Relaxed surfaces of HfZr4O (C2/c)

Miller indices refer to the conventional cell with roughly a = 14.3 Å, b = 5.7 Å, c = 6.1 Å, beta = 104.9°. A slab's termination, or an adsorbate's site, needn't be the most stable one. Unless it was free, the lattice is the bulk crystal's, which may come from another functional.

A (22-1) slab (10 Hf, 10 O and 40 Zr atoms), relaxed in r2SCAN+rVV10 with the first 24 atoms held:
60
Lattice="7.6353 0 0 -2.7089 12.4312 0 0 0 26.3551" pbc="T T F"
O 5.898 1.731 11.438
Zr -0.201 3.036 12.45
Zr 1.271 10.457 12.444
Hf 1.903 0.542 12.479
Zr 5.402 5.53 12.494
Zr 3.344 7.996 12.497
O 0.015 5.272 12.675
Zr 6.394 0.088 12.905
Zr 4.322 2.548 12.852
Zr 2.263 5.014 12.855
Zr 0.231 7.508 12.899
Hf -1.873 10.002 12.87
O 1.767 8.813 13.911
Zr -0.151 5.107 14.917
Zr 3.302 10.117 14.922
Zr 3.98 0.18 14.966
Zr 1.921 2.646 14.969
Hf 5.407 7.623 14.951
O 3.519 12.354 15.147
Hf 4.34 4.653 15.342
Zr 0.19 9.629 15.325
Zr -1.869 12.095 15.328
Zr 6.444 2.158 15.372
Zr 2.262 7.169 15.377
Zr 5.434 1.287 7.646
O 5.587 3.555 7.566
Zr 3.366 3.758 7.632
Zr 1.29 6.276 7.596
Zr -0.801 8.736 7.579
Hf 4.72 11.222 7.711
Zr 2.281 0.907 8.01
Zr 0.194 3.376 8.018
Zr 5.833 5.767 7.978
Zr 1.704 10.729 7.974
Hf 3.735 8.271 8.079
O -0.292 7.072 8.964
Zr -0.172 0.914 9.984
Zr 5.422 3.374 9.962
Hf 3.334 5.828 9.964
Zr 1.214 8.393 9.982
Zr -0.818 10.868 9.969
O 1.43 10.637 10.202
Zr 4.361 0.432 10.419
Hf 2.268 2.908 10.415
Zr 0.172 5.447 10.437
Zr 5.746 7.881 10.36
Zr 3.675 10.349 10.411
O 0.331 3.459 16.375
Hf 3.908 2.291 17.303
Zr 1.842 4.746 17.35
Zr -0.125 7.151 17.338
Zr 3.359 12.149 17.396
Zr 5.4 9.694 17.511
Hf 0.268 11.678 17.55
Zr 0.882 1.774 17.73
Zr 6.39 4.259 17.742
Zr 4.323 6.751 17.662
O 2.096 6.95 17.776
Zr 2.388 9.191 17.879
O 3.791 10.513 18.595

A (112) slab (10 Hf, 10 O and 40 Zr atoms), relaxed in r2SCAN+rVV10 with the first 24 atoms held:
60
Lattice="7.6353 0 0 -2.7389 12.5043 0 0 0 26.2878" pbc="T T F"
Zr 6.743 1.447 11.012
Zr 4.661 3.906 10.959
Hf 2.584 6.419 10.977
Zr 0.521 8.902 10.978
Zr -1.601 11.451 10.973
O -0.726 3.689 11.187
Hf 3.598 0.958 11.397
Zr 1.522 3.471 11.415
Zr -0.56 5.93 11.362
Zr 5.044 8.43 11.4
Zr 2.922 10.979 11.395
O 4.499 12.254 12.416
Zr 1.179 1.024 13.436
Zr 6.693 3.573 13.431
Zr 2.58 8.533 13.417
Hf 0.503 11.046 13.434
Zr 4.662 6.074 13.469
O 4.828 8.315 13.644
Zr 4.994 10.557 13.819
Zr 5.703 0.553 13.858
Zr 3.58 3.102 13.853
Hf 1.517 5.584 13.854
Zr -0.559 8.098 13.872
O 5.157 4.376 14.873
O 1.078 2.976 7.76
Zr 2.6 4.143 8.492
Zr -1.471 9.314 8.623
O -1.363 11.522 8.573
Zr 4.016 11.78 8.597
Hf 4.663 1.752 8.737
Zr 0.591 6.778 8.686
Zr 1.489 1.248 8.845
Zr -0.459 3.789 8.925
Zr 5.01 6.435 8.967
Zr 0.868 11.365 9.039
Hf 2.985 8.915 9.116
O -1.047 7.622 9.963
Zr 3.232 0.653 15.881
Hf 1.179 3.197 15.868
Zr -0.894 5.626 15.892
Zr 4.608 8.221 15.89
Zr 2.606 10.702 15.949
O 5.469 0.444 16.111
Zr 5.672 2.679 16.288
Zr 3.659 5.204 16.336
Zr 1.501 7.727 16.306
Zr 0.091 0.214 16.38
Hf -0.562 10.246 16.354
O 3.079 8.998 17.342
Zr 3.183 2.844 18.237
Hf -0.962 7.698 18.177
Zr 5.221 0.305 18.339
Zr 1.172 5.253 18.254
Zr 4.66 10.208 18.342
Hf 0.11 2.378 18.594
Zr 5.646 4.785 18.704
O 3.411 5.077 18.709
Zr 3.531 7.299 18.668
Zr 1.486 9.822 18.662
Zr -0.547 12.388 18.674

A (510) slab (10 Hf, 10 O and 40 Zr atoms), relaxed in r2SCAN+rVV10 with the first 24 atoms held:
60
Lattice="6.0627 0 0 -1.7918 15.6761 0 0 0 26.3364" pbc="T T F"
Hf 2.755 0.907 10.993
Zr 3.601 4.055 10.977
Zr 4.474 7.156 11.033
Zr -0.755 10.268 10.984
Zr 0.118 13.467 10.991
O 0.344 8.312 11.203
Hf 5.787 0.041 11.414
Zr 0.57 3.156 11.416
Zr 1.443 6.356 11.423
Zr 2.276 9.467 11.374
Zr 3.149 12.568 11.43
O 3.375 5.778 12.438
Zr 1.809 14.664 13.446
Zr 4.474 2.089 13.502
Zr 5.307 5.2 13.453
Zr 0.118 8.4 13.46
Hf 0.964 11.515 13.461
O 0.344 3.244 13.672
Zr 2.276 4.399 13.843
Zr 1.443 1.288 13.892
Zr 3.149 7.501 13.898
Hf 3.995 10.649 13.883
Zr -1.222 13.764 13.885
O 3.375 0.71 14.907
O 5.231 0.242 7.779
Zr 3.591 9.092 8.586
O 0.334 13.35 8.576
Zr -0.814 15.277 8.557
Zr 1.917 2.822 8.702
Hf 2.735 5.94 8.678
Zr 4.479 12.224 8.696
Zr 2.269 14.518 8.767
Zr 4.951 1.951 8.893
Zr 0.629 8.208 8.97
Zr 1.443 11.441 9.022
Hf -0.21 5.115 9.073
O 3.366 10.842 9.972
Zr 5.308 0.116 15.893
Zr 0.138 3.373 15.947
Hf 0.945 6.446 15.935
Zr 1.823 9.609 15.9
Zr 2.651 12.688 15.979
O -1.467 13.839 16.153
Zr 0.502 14.985 16.327
Zr 3.205 2.399 16.418
Hf 3.981 5.543 16.37
Zr 4.844 8.649 16.381
Zr -0.39 11.876 16.376
O 1.563 11.303 17.379
Hf 0.909 1.425 18.235
Zr 1.758 4.554 18.339
Zr 2.606 7.687 18.3
Zr 3.477 10.679 18.348
Zr 4.313 13.935 18.379
Hf 4.015 0.482 18.653
Zr -0.458 6.746 18.695
Zr 0.449 9.917 18.685
Zr 4.867 3.644 18.755
O 4.607 8.77 18.791
Zr 1.343 13.029 18.775

A (311) slab (16 Hf, 16 O and 64 Zr atoms), relaxed in r2SCAN+rVV10:
96
Lattice="8.2784 0 0 0.6122 20.2076 0 0 0 26.2215" pbc="T T F"
O 2.727 1.807 7.686
O 6.593 2.214 7.806
Zr 4.646 1.985 8.446
Zr 7.165 4.061 8.427
Zr 2.112 0.053 8.522
Zr 3.881 7.98 8.478
Zr 6.608 10.252 8.451
Zr 3.343 14.185 8.521
Zr 8.349 18.059 8.527
Hf 1.466 6.068 8.687
Zr 0.767 12.196 8.663
Hf 5.88 16.096 8.736
Zr 1.79 3.06 9.18
Zr 7.489 0.932 9.268
Zr 6.743 7.164 9.343
Hf 4.347 5.053 9.449
Zr 1.094 9.142 9.41
Zr 6.176 13.14 9.398
Zr 2.966 17.154 9.414
Zr 3.699 11.179 9.452
Hf 0.475 15.191 9.523
Zr 5.527 19.217 9.509
O 3.175 9.12 10.235
O 7.287 9.163 10.237
O 3.451 19.19 10.317
O 7.631 19.175 10.306
Zr 8.296 5.028 11.185
Zr 5.231 9.138 11.167
Zr 3.245 1.007 11.328
Hf 5.821 3.015 11.33
Zr 2.71 7.166 11.257
Zr 7.725 11.119 11.285
Hf 2.024 13.152 11.332
Zr 4.496 15.113 11.295
Zr 7.123 17.239 11.341
Zr 1.397 19.162 11.251
Hf 0.451 2.047 12.132
Zr 2.971 4.095 12.06
Zr 8.049 8.058 12.091
Zr 2.373 10.165 12.142
Zr 7.431 14.174 12.128
Zr 6.217 0.053 12.161
Zr 5.505 6.114 12.181
Hf 4.895 12.16 12.214
Zr 4.209 18.143 12.188
Zr 1.667 16.193 12.287
O 3.437 6.08 13.069
O 7.57 6.081 13.064
O 3.739 16.163 13.157
O 7.871 16.163 13.153
Zr 1.363 6.05 13.934
Zr 7.099 4.101 14.034
Hf 6.413 10.084 14.007
Zr 5.803 16.13 14.041
Zr 4.479 1.983 14.061
Zr 3.877 8.07 14.093
Zr 0.656 12.079 14.079
Zr 3.259 14.186 14.13
Hf 2.579 20.197 14.09
Zr 8.337 18.149 14.162
Zr 7.451 1.029 14.893
Zr 4.185 5.004 14.88
Zr 6.812 7.13 14.927
Hf 1.006 9.092 14.89
Zr 3.583 11.125 14.937
Hf 5.487 19.229 14.891
Zr 1.632 3.081 14.971
Zr 8.598 15.077 14.965
Zr 3.012 17.216 15.037
Zr 6.077 13.105 15.054
O 3.678 3.068 15.915
O 7.857 3.053 15.904
O 4.022 13.081 15.984
O 8.133 13.124 15.987
Zr 5.781 3.026 16.712
Hf 2.555 7.053 16.698
Zr 8.342 5.089 16.808
Zr 5.132 9.104 16.823
Zr 7.609 11.065 16.77
Zr 1.936 13.102 16.812
Hf 6.961 17.191 16.773
Zr 4.565 15.079 16.878
Zr 3.207 1.104 16.953
Zr 1.24 19.184 17.042
Hf 5.428 6.148 17.486
Hf 1.563 16.176 17.534
Zr 2.263 10.047 17.558
Zr 0.305 1.983 17.699
Zr 2.959 4.184 17.695
Zr 7.965 8.058 17.7
Zr 7.427 14.264 17.744
Zr 6.05 0.051 17.776
Zr 4.7 11.991 17.77
Zr 4.143 18.182 17.795
O 4.715 20.03 18.415
O 7.969 0.229 18.536

A (51-1) slab (10 Hf, 10 O and 40 Zr atoms), relaxed in r2SCAN+rVV10:
60
Lattice="8.2784 0 0 -2.6296 11.4002 0 0 0 27.2336" pbc="T T F"
Zr -0.6 4.06 7.632
Hf 3.682 2.318 8.035
Zr 6.501 6.92 8.194
Zr 2.33 5.084 8.461
O -0.934 9.032 8.494
Zr 5.126 9.75 8.582
Zr 1.146 8.207 8.725
O 3.157 8.956 8.78
Zr 6.479 1.547 9.074
Zr -0.275 10.989 9.379
Hf 5.286 4.367 9.536
Zr 1.105 2.526 9.701
Zr 3.914 7.297 9.985
Hf -0.103 5.481 10.271
Zr 2.557 10.276 10.411
Zr -1.391 8.391 10.747
Zr 3.916 1.746 10.973
O 5.999 0.883 11.149
O 1.844 0.858 11.16
Zr 5.431 11.373 11.219
Zr 2.689 4.714 11.481
Zr 6.799 2.88 11.853
Hf 1.419 7.696 11.967
Zr 5.597 5.863 12.294
Zr 0.027 10.642 12.502
Hf 4.314 8.788 12.748
Zr 1.412 2.17 12.922
Zr 5.588 0.307 13.288
Zr 0.161 5.083 13.455
O 2.217 4.187 13.617
O 6.357 4.187 13.617
Zr 4.274 3.29 13.779
Zr -1.153 8.066 13.945
Zr 3.023 6.204 14.311
Hf -2.509 10.985 14.486
Zr 1.778 9.132 14.731
Zr 7.116 2.51 14.94
Hf 3.016 0.677 15.267
Zr 5.914 5.493 15.381
Zr 1.746 3.659 15.753
Zr 4.653 8.4 16.014
O -1.564 7.49 16.085
O 2.59 7.515 16.073
Zr 0.519 6.627 16.261
Zr 3.196 11.382 16.487
Zr -0.752 9.498 16.822
Hf 4.538 2.892 16.962
Zr 0.52 1.076 17.249
Zr 3.329 5.847 17.532
Hf -0.851 4.006 17.698
Zr 2.08 8.785 17.854
Zr 6.234 6.826 18.159
Zr 3.289 0.166 18.508
O -1.352 10.817 18.453
Zr 4.958 10.023 18.652
O 2.739 10.742 18.74
Zr 2.104 3.289 18.772
Zr 6.212 1.453 19.039
Hf 0.753 6.055 19.199
Zr 5.035 4.313 19.602
